Relaxed structures from a DFT study of Si3Ge (P-4m2) with P on 2.08% of the Ge sites (2.5×10²⁰ cm⁻³); ordered alloy, periodic array of neutral dopants, at the undoped r2SCAN lattice

They can include metastable forms, forms that only their symmetry keeps from distorting, and reference structures, such as a clean host or a free molecule. Many lattices were held, and may come from another functional.

A doped cell (47 Ge, 1 P and 144 Si atoms), relaxed in r2SCAN on the undoped crystal's lattice:
192
Lattice="15.5421 0 0 0 15.5421 0 0 0 16.4779" pbc="T T T"
P 0 0 0
Ge 3.876 0 0.017
Ge 7.771 0 0.006
Ge 11.666 0 0.017
Ge 3.889 3.889 0
Ge 7.771 3.888 0
Ge 11.653 3.889 0
Ge 3.888 7.771 0
Ge 7.771 7.771 0
Ge 11.654 7.771 0
Ge 3.889 11.653 0
Ge 7.771 11.654 0
Ge 11.653 11.653 0
Si 0 1.908 1.376
Si 3.894 1.949 1.405
Si 7.771 1.946 1.403
Si 11.648 1.949 1.405
Si 0 5.82 1.408
Si 3.887 5.83 1.406
Si 7.771 5.829 1.404
Si 11.655 5.83 1.406
Si 0 9.722 1.408
Si 3.887 9.712 1.406
Si 7.771 9.713 1.404
Si 11.655 9.712 1.406
Si 0 13.634 1.376
Si 3.894 13.593 1.405
Si 7.771 13.596 1.403
Si 11.648 13.593 1.405
Si 1.948 1.922 2.732
Si 5.834 1.943 2.75
Si 9.708 1.943 2.75
Si 13.595 1.922 2.732
Si 1.943 5.827 2.744
Si 5.83 5.829 2.748
Si 9.712 5.829 2.748
Si 13.599 5.827 2.744
Si 1.943 9.715 2.744
Si 5.83 9.713 2.748
Si 9.712 9.713 2.748
Si 13.599 9.715 2.744
Si 1.948 13.62 2.732
Si 5.834 13.599 2.75
Si 9.708 13.599 2.75
Si 13.595 13.62 2.732
Si 1.946 0 4.093
Si 5.829 0 4.088
Si 9.713 0 4.088
Si 13.596 0 4.093
Si 1.93 3.878 4.073
Si 5.831 3.887 4.089
Si 9.711 3.887 4.089
Si 13.612 3.878 4.073
Si 1.942 7.771 4.088
Si 5.829 7.771 4.091
Si 9.713 7.771 4.091
Si 13.6 7.771 4.088
Si 1.93 11.664 4.073
Si 5.831 11.656 4.089
Si 9.711 11.656 4.089
Si 13.612 11.664 4.073
Ge 0 0 5.49
Ge 3.89 0 5.495
Ge 7.771 0 5.493
Ge 11.652 0 5.495
Ge 0 3.882 5.492
Ge 3.88 3.877 5.481
Ge 7.771 3.885 5.499
Ge 11.662 3.877 5.481
Ge 0 7.771 5.49
Ge 3.884 7.771 5.493
Ge 7.771 7.771 5.497
Ge 11.658 7.771 5.493
Ge 0 11.66 5.492
Ge 3.88 11.665 5.481
Ge 7.771 11.657 5.499
Ge 11.662 11.665 5.481
Si 0 1.941 6.897
Si 3.884 1.943 6.897
Si 7.771 1.942 6.9
Si 11.658 1.943 6.897
Si 0 5.827 6.895
Si 3.88 5.823 6.89
Si 7.771 5.825 6.903
Si 11.662 5.823 6.89
Si 0 9.716 6.895
Si 3.88 9.719 6.89
Si 7.771 9.717 6.903
Si 11.662 9.719 6.89
Si 0 13.601 6.897
Si 3.884 13.6 6.897
Si 7.771 13.6 6.9
Si 11.658 13.6 6.897
Si 1.942 1.942 8.239
Si 5.827 1.942 8.241
Si 9.715 1.942 8.241
Si 13.6 1.942 8.239
Si 1.942 5.827 8.237
Si 5.822 5.822 8.239
Si 9.72 5.822 8.239
Si 13.6 5.827 8.237
Si 1.942 9.715 8.237
Si 5.822 9.72 8.239
Si 9.72 9.72 8.239
Si 13.6 9.715 8.237
Si 1.942 13.6 8.239
Si 5.827 13.6 8.241
Si 9.715 13.6 8.241
Si 13.6 13.6 8.239
Si 1.941 0 9.581
Si 5.827 0 9.583
Si 9.716 0 9.583
Si 13.601 0 9.581
Si 1.943 3.884 9.581
Si 5.823 3.88 9.588
Si 9.719 3.88 9.588
Si 13.6 3.884 9.581
Si 1.942 7.771 9.578
Si 5.825 7.771 9.575
Si 9.717 7.771 9.575
Si 13.6 7.771 9.578
Si 1.943 11.658 9.581
Si 5.823 11.662 9.588
Si 9.719 11.662 9.588
Si 13.6 11.658 9.581
Ge 0 0 10.988
Ge 3.882 0 10.986
Ge 7.771 0 10.988
Ge 11.66 0 10.986
Ge 0 3.89 10.982
Ge 3.877 3.88 10.997
Ge 7.771 3.884 10.985
Ge 11.665 3.88 10.997
Ge 0 7.771 10.985
Ge 3.885 7.771 10.979
Ge 7.771 7.771 10.98
Ge 11.657 7.771 10.979
Ge 0 11.652 10.982
Ge 3.877 11.662 10.997
Ge 7.771 11.658 10.985
Ge 11.665 11.662 10.997
Si 0 1.946 12.385
Si 3.878 1.93 12.405
Si 7.771 1.942 12.39
Si 11.664 1.93 12.405
Si 0 5.829 12.389
Si 3.887 5.831 12.389
Si 7.771 5.829 12.387
Si 11.656 5.831 12.389
Si 0 9.713 12.389
Si 3.887 9.711 12.389
Si 7.771 9.713 12.387
Si 11.656 9.711 12.389
Si 0 13.596 12.385
Si 3.878 13.612 12.405
Si 7.771 13.6 12.39
Si 11.664 13.612 12.405
Si 1.922 1.948 13.746
Si 5.827 1.943 13.734
Si 9.715 1.943 13.734
Si 13.62 1.948 13.746
Si 1.943 5.834 13.728
Si 5.829 5.83 13.73
Si 9.713 5.83 13.73
Si 13.599 5.834 13.728
Si 1.943 9.708 13.728
Si 5.829 9.712 13.73
Si 9.713 9.712 13.73
Si 13.599 9.708 13.728
Si 1.922 13.595 13.746
Si 5.827 13.599 13.734
Si 9.715 13.599 13.734
Si 13.62 13.595 13.746
Si 1.908 0 15.102
Si 5.82 0 15.07
Si 9.722 0 15.07
Si 13.634 0 15.102
Si 1.949 3.894 15.073
Si 5.83 3.887 15.072
Si 9.712 3.887 15.072
Si 13.593 3.894 15.073
Si 1.946 7.771 15.075
Si 5.829 7.771 15.073
Si 9.713 7.771 15.073
Si 13.596 7.771 15.075
Si 1.949 11.648 15.073
Si 13.593 11.648 15.073
Si 5.83 11.655 15.072
Si 9.712 11.655 15.072
Ge 0 3.876 16.461
Ge 0 7.771 16.472
Ge 0 11.666 16.461
